Relaxed structures from a DFT study of these cases:
- tricarbonyl(cycloheptatriene)molybdenum adsorbed on a full inhibitor layer of bis(dimethylamino)dimethylsilane (bound by SiMe2(NMe2)2 → SiC4H12N* + C2H6N*; 1.3 per nm²) on bare W(110)
- the reaction Mo(cht)(CO)3 → C10H7MoO3* + H* (by C-H scission; Mo(cht)(CO)3 = tricarbonyl(cycloheptatriene)molybdenum) at a full inhibitor layer of bis(dimethylamino)dimethylsilane (bound by SiMe2(NMe2)2 → SiC4H12N* + C2H6N*; 1.3 per nm²) on bare W(110)
- the reaction Mo(cht)(CO)3 → Mo(cht)(CO)2* + CO* (Mo(cht)(CO)3 = tricarbonyl(cycloheptatriene)molybdenum) at a full inhibitor layer of bis(dimethylamino)dimethylsilane (bound by SiMe2(NMe2)2 → SiC4H12N* + C2H6N*; 1.3 per nm²) on bare W(110)
- the reaction Mo(cht)(CO)3 → Mo(cht)(CO)3* (between the inhibitors; Mo(cht)(CO)3 = tricarbonyl(cycloheptatriene)molybdenum) at a full inhibitor layer of bis(dimethylamino)dimethylsilane (bound by SiMe2(NMe2)2 → SiC4H12N* + C2H6N*; 1.3 per nm²) on bare W(110)
- tricarbonyl(cycloheptatriene)molybdenum adsorbed on a full inhibitor layer of bis(dimethylamino)dimethylsilane (bound by SiMe2(NMe2)2 → SiC4H12N* + C2H6N*; 1.3 per nm²), less one molecule per cell, on bare W(110)
- the reaction Mo(cht)(CO)3 → C10H7MoO3* + H* (by C-H scission; Mo(cht)(CO)3 = tricarbonyl(cycloheptatriene)molybdenum) at a full inhibitor layer of bis(dimethylamino)dimethylsilane (bound by SiMe2(NMe2)2 → SiC4H12N* + C2H6N*; 1.3 per nm²), less one molecule per cell, on bare W(110)

They can include metastable forms and reference structures, such as a clean host or a free molecule. Learned potentials proposed many of the starting structures, and made any amorphous part.

A slab (C22H44MoN4O3Si2W84), relaxed in r2SCAN+rVV10 with the first 42 atoms held:
160
Lattice="12.9382 0 0 -5.9863 11.47 0 0 0 30" pbc="T T F"
W 3.862 0.273 6
W 11.586 0.819 6
W 6.373 1.365 6
W 1.159 1.912 6
W 8.883 2.458 6
W 3.669 3.004 6
W -1.545 3.55 6
W 6.179 4.096 6
W 0.965 4.643 6
W 8.69 5.189 6
W 3.476 5.735 6
W -1.738 6.281 6
W 5.986 6.827 6
W 0.772 7.374 6
W 8.497 7.92 6
W 3.283 8.466 6
W -1.931 9.012 6
W 5.793 9.558 6
W 0.579 10.104 6
W -4.635 10.651 6
W 3.09 11.197 6
W 0 0 8.235
W 7.724 0.546 8.235
W 2.51 1.092 8.235
W 10.235 1.639 8.235
W 5.021 2.185 8.235
W -0.193 2.731 8.235
W 7.531 3.277 8.235
W 2.317 3.823 8.235
W 10.042 4.37 8.235
W 4.828 4.916 8.235
W -0.386 5.462 8.235
W 7.338 6.008 8.235
W 2.124 6.554 8.235
W -3.09 7.101 8.235
W 4.635 7.647 8.235
W -0.579 8.193 8.235
W 7.145 8.739 8.235
W 1.931 9.285 8.235
W -3.283 9.832 8.235
W 4.441 10.378 8.235
W -0.772 10.924 8.235
W 3.867 0.261 10.448
W 0.581 10.108 10.446
W -4.64 10.667 10.441
W 11.573 0.812 10.468
W 6.375 1.366 10.471
W 1.157 1.944 10.459
W 8.887 2.466 10.475
W 3.677 3 10.496
W -1.542 3.567 10.48
W 6.176 4.098 10.489
W 0.973 4.649 10.485
W 8.71 5.207 10.493
W 3.462 5.712 10.477
W -1.743 6.265 10.502
W 5.98 6.815 10.463
W 0.772 7.367 10.467
W 8.503 7.917 10.5
W 3.299 8.475 10.47
W -1.944 8.991 10.466
W 5.788 9.559 10.461
W 3.084 11.189 10.488
W 0.028 0.003 12.578
W 2.528 1.039 12.617
W 10.245 1.627 12.584
W -0.166 2.702 12.583
W 7.544 3.257 12.573
W 2.119 6.536 12.609
W 4.618 7.665 12.579
W -0.536 8.203 12.563
W 7.093 8.784 12.576
W -0.755 10.923 12.557
W 7.719 0.547 12.676
W 5.016 2.167 12.705
W 4.872 4.877 12.711
W -0.404 5.491 12.69
W 7.304 6.046 12.709
W 1.963 9.289 12.666
W -3.272 9.843 12.68
W 2.346 3.844 12.785
W 10.073 4.416 12.755
W -3.165 7.155 12.843
W 4.443 10.39 12.813
H 8.443 6.644 14.049
N 6.1 5.429 14.457
N -3.109 8.742 14.491
H 9.596 3.517 14.604
C -1.928 5.194 14.563
H -0.994 9.037 14.736
H 7.182 3.609 14.793
H 4.846 7.097 14.822
Si 3.008 1.857 14.936
H 5.584 2.321 14.93
H 0.351 2.474 14.894
H 7.74 8.644 14.866
Si 2.591 10.263 14.94
H 7.473 1.156 15.034
H 9.959 1.341 14.98
N 2.187 3.511 15.018
H -0.846 6.974 14.975
N 4.383 10.743 15.072
H 11.207 3.173 15.18
C 10.45 3.958 15.226
H 0.239 4.236 15.243
C 6.87 4.532 15.322
C 5.621 6.502 15.333
C -1.937 9.097 15.308
H 11.657 0.91 15.351
C 0.796 3.328 15.44
C -1.222 6.058 15.416
C -4.252 8.77 15.41
C 10.611 0.643 15.527
C 4.754 2.06 15.613
H 3.828 4.68 15.589
C 7.648 0.272 15.672
H 7.77 5.035 15.69
H 2.264 5.495 15.724
H 6.43 7.161 15.655
H 5.041 8.834 15.674
H -2.011 10.134 15.655
H 6.265 10.107 15.755
C 2.788 4.545 15.872
H -4.293 9.72 15.949
C 5.211 9.873 15.922
H 5.025 1.098 16.047
H 0.679 11.364 15.956
H 8.748 7.947 16.14
H 2.817 8.013 16.058
H 1.188 0.621 16.208
H 6.288 4.2 16.189
H 5.151 6.095 16.236
H -1.854 8.442 16.179
H 1.219 8.721 16.265
C 2.29 8.944 16.265
C 2.218 0.926 16.395
H 4.777 2.806 16.41
H 0.725 3.085 16.507
H 2.798 0.031 16.621
H 8.149 0.641 16.573
H 10.387 0.759 16.595
C 9.934 4.001 16.663
C -0.715 5.861 16.748
H 9.038 3.408 16.83
H 2.723 4.262 16.932
H 0.055 6.579 17.02
H 4.974 10.031 16.981
H 2.241 1.551 17.296
H 2.561 9.301 17.265
C -2.057 3.971 17.705
C -0.932 4.845 17.703
Mo -2.878 6.103 17.771
C 8.113 6.302 17.96
O 6.973 6.378 18.168
C -2.596 7.986 18.328
H 10.717 3.368 18.591
H -0.282 4.836 18.57
O -2.438 9.07 18.701
C -2.992 5.811 19.667
O 9.879 5.632 20.809

A slab (C12H36N4Si2W84), relaxed in r2SCAN+rVV10 with the first 42 atoms held:
138
Lattice="12.9382 0 0 -5.9863 11.47 0 0 0 25" pbc="T T F"
W 3.862 0.273 6
W 11.586 0.819 6
W 6.373 1.365 6
W 1.159 1.912 6
W 8.883 2.458 6
W 3.669 3.004 6
W -1.545 3.55 6
W 6.179 4.096 6
W 0.965 4.643 6
W 8.69 5.189 6
W 3.476 5.735 6
W -1.738 6.281 6
W 5.986 6.827 6
W 0.772 7.374 6
W 8.497 7.92 6
W 3.283 8.466 6
W -1.931 9.012 6
W 5.793 9.558 6
W 0.579 10.104 6
W -4.635 10.651 6
W 3.09 11.197 6
W 0 0 8.235
W 7.724 0.546 8.235
W 2.51 1.092 8.235
W 10.235 1.639 8.235
W 5.021 2.185 8.235
W -0.193 2.731 8.235
W 7.531 3.277 8.235
W 2.317 3.823 8.235
W 10.042 4.37 8.235
W 4.828 4.916 8.235
W -0.386 5.462 8.235
W 7.338 6.008 8.235
W 2.124 6.554 8.235
W -3.09 7.101 8.235
W 4.635 7.647 8.235
W -0.579 8.193 8.235
W 7.145 8.739 8.235
W 1.931 9.285 8.235
W -3.283 9.832 8.235
W 4.441 10.378 8.235
W -0.772 10.924 8.235
W 3.861 0.253 10.455
W 11.574 0.811 10.475
W 6.372 1.369 10.471
W 1.161 1.935 10.46
W 8.882 2.454 10.476
W 3.674 2.998 10.499
W -1.545 3.558 10.462
W 6.175 4.101 10.491
W 0.976 4.642 10.474
W 8.705 5.206 10.475
W 3.463 5.708 10.484
W -1.739 6.278 10.473
W 5.982 6.816 10.47
W 0.778 7.374 10.47
W 8.5 7.924 10.491
W 3.3 8.474 10.47
W -1.943 9.001 10.477
W 5.792 9.562 10.462
W 0.579 10.107 10.452
W -4.634 10.664 10.465
W 3.083 11.192 10.493
W 0.023 0.002 12.593
W 10.24 1.671 12.615
W -0.196 2.732 12.582
W 7.541 3.262 12.591
W 10.037 4.418 12.621
W -0.394 5.472 12.612
W 2.129 6.543 12.612
W 4.605 7.673 12.576
W -0.531 8.188 12.596
W 7.1 8.761 12.588
W -0.774 10.91 12.572
W 7.701 0.556 12.683
W 2.511 1.062 12.655
W 5.019 2.178 12.66
W 4.871 4.874 12.732
W 7.31 6.062 12.709
W -3.139 7.104 12.74
W 1.955 9.291 12.672
W -3.25 9.819 12.739
W 2.328 3.836 12.819
W 4.441 10.415 12.799
N 6.173 5.453 14.488
N -3.097 8.479 14.481
H 7.22 3.597 14.801
H -0.954 8.551 14.767
H 7.384 1.232 14.895
H 9.958 1.468 14.933
H 4.948 7.136 14.894
H 7.759 8.465 14.891
Si 2.587 10.351 14.911
Si 2.827 1.94 14.999
N 4.378 10.844 15.045
H 0.145 3.016 15.129
N 2.164 3.681 15.081
H 5.366 2.272 15.243
H 11.652 1.021 15.288
C 6.876 4.493 15.35
C -1.901 8.522 15.335
H 0.376 4.75 15.421
C 5.681 6.493 15.401
C -4.222 8.426 15.424
C 10.609 0.754 15.473
H 4.01 4.57 15.495
C 7.622 0.387 15.572
C 0.795 3.755 15.612
H 2.623 5.659 15.649
H 5.056 8.943 15.645
H 6.274 10.22 15.705
C 2.98 4.639 15.834
H 7.764 4.953 15.8
H 6.489 7.119 15.789
H 6.659 0.007 15.914
C 4.513 1.951 15.852
C 5.222 9.985 15.891
H 8.733 7.493 16.004
H -1.864 7.641 15.988
H -1.893 9.433 15.953
H 0.773 0.88 16.06
H 4.702 0.91 16.124
H 6.223 4.118 16.148
H -4.187 9.276 16.117
H 2.882 8.179 16.15
C 1.828 0.992 16.308
H 5.167 6.046 16.261
H 1.249 8.813 16.29
C 2.305 9.092 16.298
H 8.145 0.837 16.422
H -3.728 11.459 16.361
H 10.388 0.885 16.542
H 0.787 3.559 16.693
H 4.526 2.546 16.771
H 2.93 4.432 16.913
H 4.997 10.148 16.953
H 1.918 1.452 17.299
H 2.541 9.515 17.282

A slab (C12H36N4Si2W84), relaxed in r2SCAN+rVV10 with the first 42 atoms held:
138
Lattice="12.9382 0 0 -5.9863 11.47 0 0 0 25" pbc="T T F"
W 3.862 0.273 6
W 11.586 0.819 6
W 6.373 1.365 6
W 1.159 1.912 6
W 8.883 2.458 6
W 3.669 3.004 6
W -1.545 3.55 6
W 6.179 4.096 6
W 0.965 4.643 6
W 8.69 5.189 6
W 3.476 5.735 6
W -1.738 6.281 6
W 5.986 6.827 6
W 0.772 7.374 6
W 8.497 7.92 6
W 3.283 8.466 6
W -1.931 9.012 6
W 5.793 9.558 6
W 0.579 10.104 6
W -4.635 10.651 6
W 3.09 11.197 6
W 0 0 8.235
W 7.724 0.546 8.235
W 2.51 1.092 8.235
W 10.235 1.639 8.235
W 5.021 2.185 8.235
W -0.193 2.731 8.235
W 7.531 3.277 8.235
W 2.317 3.823 8.235
W 10.042 4.37 8.235
W 4.828 4.916 8.235
W -0.386 5.462 8.235
W 7.338 6.008 8.235
W 2.124 6.554 8.235
W -3.09 7.101 8.235
W 4.635 7.647 8.235
W -0.579 8.193 8.235
W 7.145 8.739 8.235
W 1.931 9.285 8.235
W -3.283 9.832 8.235
W 4.441 10.378 8.235
W -0.772 10.924 8.235
W 3.865 0.283 10.47
W 11.573 0.802 10.481
W 6.392 1.376 10.463
W 1.161 1.914 10.496
W 8.877 2.46 10.475
W 3.661 2.996 10.479
W -1.539 3.538 10.464
W 6.187 4.102 10.489
W 0.965 4.644 10.468
W 8.692 5.205 10.496
W 3.468 5.722 10.474
W -1.737 6.285 10.46
W 5.981 6.833 10.457
W 0.778 7.379 10.463
W 8.484 7.905 10.472
W 3.29 8.486 10.474
W -1.939 8.99 10.477
W 5.801 9.562 10.471
W 0.571 10.112 10.464
W -4.619 10.648 10.453
W 3.091 11.203 10.471
W 7.68 0.578 12.607
W -0.197 2.705 12.621
W 10.106 4.398 12.572
W 4.811 4.92 12.611
W -0.362 5.471 12.589
W 2.114 6.59 12.619
W 4.642 7.614 12.599
W -0.561 8.209 12.619
W 7.144 8.71 12.605
W 1.896 9.291 12.615
W -3.307 9.825 12.57
W -0.78 10.92 12.615
W 12.876 0.002 12.677
W 2.504 1.065 12.716
W 10.198 1.628 12.654
W 5.019 2.22 12.678
W 7.484 3.308 12.735
W 7.401 6.01 12.695
W 2.296 3.851 12.758
W 4.406 10.341 12.767
W -3.025 7.125 12.876
N 7.659 4.677 14.451
H 1.906 0.174 14.612
H 9.83 4.579 14.681
H 9.835 2.076 14.79
Si 3.557 2.353 14.829
N -2.704 7.368 14.848
Si 11.594 0.103 14.918
N 2.309 3.729 15.029
H 5.618 4.657 14.988
N 4.337 10.179 14.995
H 0.594 2.489 15.103
H -1.142 5.973 15.125
H 4.269 8.078 15.218
H -4.23 8.79 15.158
H 5.908 8.771 15.24
C 2.576 0.767 15.291
C 8.879 4.615 15.255
H 2.595 11.346 15.3
H 3.746 5.245 15.401
C 10.582 1.618 15.478
H 0.317 4.202 15.501
C 6.594 4.798 15.454
H 2.371 9.6 15.489
H 3.335 0.065 15.639
C 1.013 3.365 15.615
H 2.068 5.755 15.551
C 4.878 8.932 15.561
C 2.765 4.93 15.749
C -1.63 6.797 15.651
C -3.393 8.338 15.692
C 3.06 10.436 15.677
H 11.26 2.427 15.76
H 8.866 3.721 15.887
H 8.979 5.507 15.882
H 6.628 5.786 15.934
H -0.868 7.556 15.883
H -2.701 9.135 16.003
H 1.916 1.029 16.116
H 6.71 4.027 16.223
H 9.985 1.348 16.357
H 5.436 1.791 16.37
C 4.546 2.418 16.454
H 7.332 10.492 16.472
C 6.557 11.255 16.541
H -2.022 6.419 16.608
H -3.773 7.855 16.606
H 1.113 3.13 16.686
H 4.856 3.42 16.735
H 4.843 8.955 16.658
H 2.801 4.741 16.83
H 3.212 10.521 16.763
H 0.07 0.714 16.875
H 3.913 2.022 17.254
H 5.84 10.962 17.316

A slab (C22H44MoN4O3Si2W84), relaxed in r2SCAN+rVV10 with the first 42 atoms held:
160
Lattice="12.9382 0 0 -5.9863 11.47 0 0 0 30" pbc="T T F"
W 3.862 0.273 6
W 11.586 0.819 6
W 6.373 1.365 6
W 1.159 1.912 6
W 8.883 2.458 6
W 3.669 3.004 6
W -1.545 3.55 6
W 6.179 4.096 6
W 0.965 4.643 6
W 8.69 5.189 6
W 3.476 5.735 6
W -1.738 6.281 6
W 5.986 6.827 6
W 0.772 7.374 6
W 8.497 7.92 6
W 3.283 8.466 6
W -1.931 9.012 6
W 5.793 9.558 6
W 0.579 10.104 6
W -4.635 10.651 6
W 3.09 11.197 6
W 0 0 8.235
W 7.724 0.546 8.235
W 2.51 1.092 8.235
W 10.235 1.639 8.235
W 5.021 2.185 8.235
W -0.193 2.731 8.235
W 7.531 3.277 8.235
W 2.317 3.823 8.235
W 10.042 4.37 8.235
W 4.828 4.916 8.235
W -0.386 5.462 8.235
W 7.338 6.008 8.235
W 2.124 6.554 8.235
W -3.09 7.101 8.235
W 4.635 7.647 8.235
W -0.579 8.193 8.235
W 7.145 8.739 8.235
W 1.931 9.285 8.235
W -3.283 9.832 8.235
W 4.441 10.378 8.235
W -0.772 10.924 8.235
W 3.634 3.006 10.437
W -4.624 10.652 10.439
W 3.838 0.292 10.472
W 11.571 0.804 10.48
W 6.379 1.366 10.471
W 1.145 1.919 10.486
W 8.872 2.442 10.482
W -1.547 3.548 10.456
W 6.176 4.082 10.502
W 0.957 4.649 10.455
W 8.689 5.193 10.497
W 3.468 5.721 10.472
W -1.728 6.305 10.476
W 5.997 6.828 10.453
W 0.79 7.378 10.469
W 8.506 7.92 10.502
W 3.306 8.476 10.456
W -1.939 9.006 10.49
W 5.815 9.569 10.463
W 0.574 10.101 10.491
W 3.095 11.192 10.465
W 10.231 1.605 12.615
W -0.198 2.722 12.615
W 10.102 4.381 12.573
W 4.804 4.955 12.585
W -0.393 5.464 12.582
W 2.091 6.541 12.636
W 4.704 7.636 12.554
W 7.159 8.709 12.6
W 2.019 9.368 12.635
W -0.786 10.988 12.645
W 7.717 0.513 12.706
W 2.462 1.087 12.682
W 4.985 2.226 12.734
W 2.279 3.892 12.725
W 7.393 5.965 12.714
W -3.269 9.821 12.712
W 6.904 11.468 12.669
W 7.547 3.311 12.762
W -0.588 8.187 12.768
W 4.471 10.35 12.766
W -3.088 7.046 12.923
C 6.332 1.759 14.055
C 0.962 8.23 14.215
C -1.636 9.736 14.273
O 2.183 7.71 14.382
H 1.838 0.292 14.548
N 7.589 4.684 14.481
O 7.467 1.719 14.644
H 9.729 4.473 14.742
H 9.952 1.937 14.829
Si 3.365 2.523 14.827
O -2.839 9.765 14.758
H 0.413 2.525 14.898
H 5.518 4.702 14.924
N -3.119 7.066 14.907
Mo 0.22 9.948 14.89
Si 11.724 0.019 14.971
N 2.073 3.836 14.987
N 4.468 10.099 14.996
H 4.418 7.979 15.113
C 2.439 0.938 15.249
H 8.141 8.308 15.171
H 6.05 8.693 15.165
H 0.035 4.235 15.288
C 8.774 4.411 15.298
H -1.5 5.768 15.283
C 0.751 3.422 15.445
C 6.484 4.682 15.439
H 2.77 11.279 15.45
C 10.696 1.521 15.54
H 3.4 5.421 15.461
C 5.017 8.824 15.487
H 1.688 5.801 15.624
H 3.148 0.249 15.697
H 8.701 3.408 15.726
H 11.349 2.357 15.794
C 2.437 5.023 15.778
C -2.023 6.602 15.754
C 8.805 7.679 15.761
H 2.605 9.524 15.798
C 3.281 10.39 15.807
H -1.3 7.406 15.899
H 1.693 1.215 15.989
H 6.518 3.78 16.056
H 8.871 5.126 16.117
H 6.537 5.56 16.096
H 8.202 6.915 16.269
H 10.104 1.279 16.43
H 5.143 2.1 16.528
C 4.254 2.725 16.486
H 0.752 3.162 16.515
H -3.668 8.304 16.528
H -5.417 10.42 16.461
H 4.983 8.783 16.584
C 6.683 11.107 16.583
H 4.882 0.017 16.678
H 4.537 3.744 16.734
H -2.389 6.281 16.738
H 2.472 4.775 16.846
H -1.495 9.166 16.903
H 3.563 10.549 16.853
C -0.225 10.89 16.907
H 0.115 0.564 17.014
C -0.462 9.486 16.998
H 6.861 1.225 17.235
H 3.557 2.377 17.256
H 5.985 10.69 17.317
H 0.188 7.478 17.357
C 6.834 0.175 17.521
C 0.437 8.512 17.59
C 1.506 8.681 18.392
C 1.793 11.268 18.401
H 8.457 0.577 18.744
H 2.017 7.775 18.707
C 2.062 9.927 19.006
H 3.151 9.808 19.086
H 1.739 9.955 20.061

A slab (C16H26MoN2O3SiW84), relaxed in r2SCAN+rVV10 with the first 42 atoms held:
133
Lattice="12.9382 0 0 -5.9863 11.47 0 0 0 25" pbc="T T F"
W 3.862 0.273 6
W 11.586 0.819 6
W 6.373 1.365 6
W 1.159 1.912 6
W 8.883 2.458 6
W 3.669 3.004 6
W -1.545 3.55 6
W 6.179 4.096 6
W 0.965 4.643 6
W 8.69 5.189 6
W 3.476 5.735 6
W -1.738 6.281 6
W 5.986 6.827 6
W 0.772 7.374 6
W 8.497 7.92 6
W 3.283 8.466 6
W -1.931 9.012 6
W 5.793 9.558 6
W 0.579 10.104 6
W -4.635 10.651 6
W 3.09 11.197 6
W 0 0 8.235
W 7.724 0.546 8.235
W 2.51 1.092 8.235
W 10.235 1.639 8.235
W 5.021 2.185 8.235
W -0.193 2.731 8.235
W 7.531 3.277 8.235
W 2.317 3.823 8.235
W 10.042 4.37 8.235
W 4.828 4.916 8.235
W -0.386 5.462 8.235
W 7.338 6.008 8.235
W 2.124 6.554 8.235
W -3.09 7.101 8.235
W 4.635 7.647 8.235
W -0.579 8.193 8.235
W 7.145 8.739 8.235
W 1.931 9.285 8.235
W -3.283 9.832 8.235
W 4.441 10.378 8.235
W -0.772 10.924 8.235
W 1.198 1.905 10.38
W -1.565 3.57 10.44
W 3.869 0.268 10.484
W 11.565 0.793 10.479
W 6.381 1.368 10.5
W 8.881 2.448 10.508
W 3.684 2.985 10.45
W 6.182 4.09 10.5
W 0.966 4.652 10.484
W 8.673 5.193 10.468
W 3.47 5.734 10.462
W -1.737 6.277 10.476
W 5.984 6.837 10.461
W 0.761 7.367 10.488
W 8.499 7.919 10.482
W 3.285 8.47 10.484
W -1.929 9.013 10.488
W 5.785 9.556 10.461
W 0.585 10.114 10.462
W -4.63 10.647 10.481
W 3.083 11.202 10.492
W -0.138 2.612 12.492
W 2.337 3.839 12.636
W 10.099 4.366 12.643
W 4.808 4.934 12.59
W -3.054 7.063 12.626
W 4.646 7.645 12.604
W -0.596 8.188 12.636
W 7.134 8.723 12.623
W 1.904 9.313 12.63
W -0.78 10.931 12.619
W 6.924 11.424 12.604
W 2.476 1.056 12.676
W 10.209 1.64 12.699
W 4.943 2.195 12.748
W 7.448 3.339 12.704
W 7.387 6.027 12.698
W -3.343 9.798 12.725
W 7.731 0.634 12.755
W -0.416 5.428 12.771
W 2.142 6.606 12.752
W 4.439 10.408 12.8
C -1.186 3.587 13.992
C 1.656 5.094 14.312
O 10.487 3.136 14.354
C 4.164 0.639 14.466
N 7.337 4.798 14.472
C 2.798 0.025 14.568
H -2.979 10.352 14.607
H -1.016 11.297 14.617
H 5.193 4.595 14.692
H 7.66 1.467 14.755
Mo 0.825 3.243 14.82
O 2.041 6.193 14.855
Si 2.476 10.38 14.871
H 9.378 5.13 15.015
C 4.557 1.886 15.109
N 4.31 10.356 15.076
H 4.295 8.233 15.212
H 5.622 2 15.294
C 6.108 4.848 15.265
H 10.605 0.958 15.43
C 7.857 0.617 15.464
C 8.407 4.971 15.479
H 5.87 9.004 15.522
H -4.944 11.035 15.633
H 5.973 5.835 15.722
C 4.79 9.094 15.677
H 6.029 11.408 15.684
C 1.916 0.202 15.804
C 4.945 11.462 15.811
C 3.751 2.711 15.94
H 6.923 0.45 16.003
H 8.591 1.049 16.148
H 6.14 4.092 16.06
H 8.467 4.088 16.128
H 8.194 5.85 16.098
H 2.016 8.198 16.068
C 1.465 1.593 16.208
C -0.042 4.395 16.216
C 1.769 9.249 16.209
H 0.681 9.337 16.182
H 4.27 3.583 16.318
C 2.468 2.595 16.465
H -3.542 11.23 16.667
H 4.57 9.072 16.751
H 4.712 11.395 16.883
H 0.725 1.538 17.009
O -0.549 5.099 16.97
H 2.24 3.339 17.223
H 2.114 9.575 17.197

A slab (C16H26MoN2O3SiW84), relaxed in r2SCAN+rVV10 with the first 42 atoms held:
133
Lattice="12.9382 0 0 -5.9863 11.47 0 0 0 25" pbc="T T F"
W 3.862 0.273 6
W 11.586 0.819 6
W 6.373 1.365 6
W 1.159 1.912 6
W 8.883 2.458 6
W 3.669 3.004 6
W -1.545 3.55 6
W 6.179 4.096 6
W 0.965 4.643 6
W 8.69 5.189 6
W 3.476 5.735 6
W -1.738 6.281 6
W 5.986 6.827 6
W 0.772 7.374 6
W 8.497 7.92 6
W 3.283 8.466 6
W -1.931 9.012 6
W 5.793 9.558 6
W 0.579 10.104 6
W -4.635 10.651 6
W 3.09 11.197 6
W 0 0 8.235
W 7.724 0.546 8.235
W 2.51 1.092 8.235
W 10.235 1.639 8.235
W 5.021 2.185 8.235
W -0.193 2.731 8.235
W 7.531 3.277 8.235
W 2.317 3.823 8.235
W 10.042 4.37 8.235
W 4.828 4.916 8.235
W -0.386 5.462 8.235
W 7.338 6.008 8.235
W 2.124 6.554 8.235
W -3.09 7.101 8.235
W 4.635 7.647 8.235
W -0.579 8.193 8.235
W 7.145 8.739 8.235
W 1.931 9.285 8.235
W -3.283 9.832 8.235
W 4.441 10.378 8.235
W -0.772 10.924 8.235
W 1.202 1.893 10.39
W 3.681 2.986 10.448
W -1.555 3.566 10.448
W 3.876 0.272 10.494
W 11.569 0.789 10.489
W 6.392 1.367 10.467
W 8.89 2.451 10.497
W 6.192 4.104 10.482
W 0.971 4.645 10.506
W 8.676 5.192 10.469
W 3.47 5.741 10.456
W -1.738 6.269 10.474
W 5.983 6.843 10.461
W 0.754 7.364 10.494
W 8.492 7.912 10.476
W 3.278 8.477 10.496
W -1.935 9.011 10.487
W 5.78 9.559 10.463
W 0.579 10.101 10.467
W -4.627 10.648 10.492
W 3.083 11.203 10.491
W -0.141 2.603 12.51
W 2.376 3.844 12.635
W 10.097 4.352 12.641
W 4.817 4.97 12.571
W -3.063 7.048 12.626
W 4.639 7.664 12.615
W -0.616 8.183 12.634
W 7.116 8.717 12.622
W -0.836 10.936 12.644
W 6.923 11.417 12.613
W 7.698 0.608 12.693
W 10.191 1.638 12.705
W 4.994 2.264 12.709
W 7.466 3.336 12.705
W 7.38 6.021 12.717
W 2.142 6.613 12.744
W 1.867 9.344 12.651
W -3.365 9.74 12.708
W 2.521 1.029 12.753
W -0.4 5.421 12.801
W 4.417 10.425 12.823
H 6.661 2.005 13.784
C -1.23 3.515 14.008
C 1.482 5.16 14.255
O 10.445 3.114 14.377
C 3.815 0.526 14.488
C 3.86 1.974 14.489
N 7.307 4.791 14.48
H 5.154 4.611 14.628
H -1.192 11.403 14.632
H -3.182 10.148 14.71
C -3.423 11.262 14.666
Mo 0.818 3.252 14.827
O 2.007 6.2 14.827
Si 2.397 10.533 14.921
H 9.334 5.121 15.06
N 4.227 10.4 15.105
C 6.065 4.729 15.252
H 4.169 8.283 15.256
H 10.467 1.002 15.496
C 3.225 2.827 15.484
C 8.359 4.946 15.509
H 8.29 1.573 15.578
H 3.686 3.796 15.647
H 5.755 9.023 15.579
H -5.285 10.953 15.618
H 11.922 0.034 15.659
H 1.711 8.178 15.692
C 4.677 9.136 15.721
C 1.62 0.035 15.833
C 10.848 0.043 15.836
C 7.883 0.62 15.908
H 6.794 0.698 15.93
H 6.045 3.845 15.903
H 5.932 5.636 15.852
C 1.606 9.209 16.02
H 8.414 4.049 16.137
H 8.128 5.808 16.146
H 0.539 9.438 16.076
C -0.108 4.326 16.236
C 1.285 1.448 16.284
C 2.26 2.479 16.439
H -3.929 10.996 16.71
H 4.447 9.127 16.794
H 8.223 0.431 16.934
H 4.677 11.416 16.914
O -0.669 4.962 17.012
H 2.025 9.303 17.029
H 0.57 1.417 17.105
H 2.137 3.179 17.261
